Relaxed surfaces of BaBeO2 (Cmce)

Miller indices refer to the conventional cell with roughly a = 5.4 Å, b = 10.8 Å, c = 7.3 Å. A slab's termination, or an adsorbate's site, needn't be the most stable one. Unless it was free, the lattice is the bulk crystal's, which may come from another functional.

A (010) slab (8 Ba, 8 Be and 16 O atoms), relaxed in r2SCAN+rVV10:
32
Lattice="5.4041 0 0 0 7.2204 0 0 0 25.3166" pbc="T T F"
Be 2.702 4.638 8.167
Be 0 6.193 8.167
O 1.351 5.415 8.282
O 4.053 5.415 8.282
O 0 0.478 8.523
O 2.702 3.132 8.523
Ba 2.702 0.498 8.849
Ba 0 3.112 8.849
Ba 2.702 4.056 11.064
Ba 0 6.775 11.064
O 0 4.145 11.489
O 2.702 6.686 11.489
O 1.351 1.805 11.763
O 4.053 1.805 11.763
Be 2.702 0.981 12.142
Be 0 2.629 12.142
Be 0 4.592 13.175
Be 2.702 6.239 13.175
O 1.351 5.415 13.554
O 4.053 5.415 13.554
O 2.702 0.535 13.827
O 0 3.076 13.827
Ba 0 0.445 14.253
Ba 2.702 3.165 14.253
Ba 0 4.109 16.468
Ba 2.702 6.722 16.468
O 2.702 4.088 16.793
O 0 6.742 16.793
O 1.351 1.805 17.035
O 4.053 1.805 17.035
Be 0 1.028 17.15
Be 2.702 2.583 17.15

A (001) slab (8 Ba, 8 Be and 16 O atoms), relaxed in r2SCAN+rVV10:
32
Lattice="5.4041 0 0 2.7021 5.2676 0 0 0 29.3008" pbc="T T F"
Ba 5.404 4.589 7.819
O 2.702 4.74 7.868
Be 5.404 0.748 8.716
O 1.351 1.228 9.35
O 4.053 1.228 9.35
Be 2.702 0.741 10.157
Ba 2.702 3.664 10.4
O 5.404 4.345 10.386
Ba 5.404 1.853 11.608
O 2.702 1.247 11.688
Be 5.404 4.86 12.011
O 4.059 4.36 12.793
O 6.749 4.36 12.793
Be 2.702 4.775 13.617
O 5.404 1.138 14.131
Ba 2.702 1.652 14.228
Ba 5.404 3.616 15.073
O 2.702 4.13 15.17
Be 5.404 0.492 15.683
O 1.357 0.908 16.508
O 4.047 0.908 16.508
Be 2.702 0.408 17.29
O 5.404 4.02 17.612
Ba 2.702 3.414 17.693
O 2.702 0.923 18.915
Ba 5.404 1.603 18.901
Be 5.404 4.527 19.144
O 4.053 4.04 19.951
O 6.755 4.04 19.951
Be 2.702 4.52 20.585
O 5.404 0.528 21.433
Ba 2.702 0.678 21.482

A (010) slab (12 Ba, 12 Be and 24 O atoms), relaxed in r2SCAN+rVV10 with the first 24 atoms held:
48
Lattice="5.4041 0 0 0 7.2204 0 0 0 30.5842" pbc="T T F"
O 1.351 1.805 11.706
O 4.053 1.805 11.706
Be 2.702 0.992 12.149
Be 0 2.618 12.149
Be 0 4.602 13.168
Be 2.702 6.229 13.168
O 1.351 5.415 13.61
O 4.053 5.415 13.61
O 2.702 0.561 13.787
O 0 3.049 13.787
Ba 0 0.47 14.321
Ba 2.702 3.14 14.321
Ba 0 4.08 16.263
Ba 2.702 6.75 16.263
O 2.702 4.171 16.797
O 0 6.66 16.797
O 1.351 1.805 16.974
O 4.053 1.805 16.974
Be 0 0.992 17.417
Be 2.702 2.618 17.417
Be 2.702 4.602 18.435
Be 0 6.229 18.435
O 1.351 5.415 18.878
O 4.053 5.415 18.878
Be 2.702 4.64 8.18
Be 0 6.191 8.18
O 1.351 5.415 8.301
O 4.053 5.415 8.301
O 0 0.476 8.536
O 2.702 3.134 8.536
Ba 2.702 0.502 8.87
Ba 0 3.108 8.87
Ba 2.702 4.043 11.07
Ba 0 6.787 11.07
O 0 4.165 11.517
O 2.702 6.666 11.517
O 0 0.555 19.068
O 2.702 3.056 19.068
Ba 2.702 0.433 19.514
Ba 0 3.177 19.514
Ba 2.702 4.113 21.714
Ba 0 6.718 21.714
O 0 4.087 22.048
O 2.702 6.744 22.048
O 1.351 1.805 22.283
O 4.053 1.805 22.283
Be 2.702 1.029 22.404
Be 0 2.581 22.404
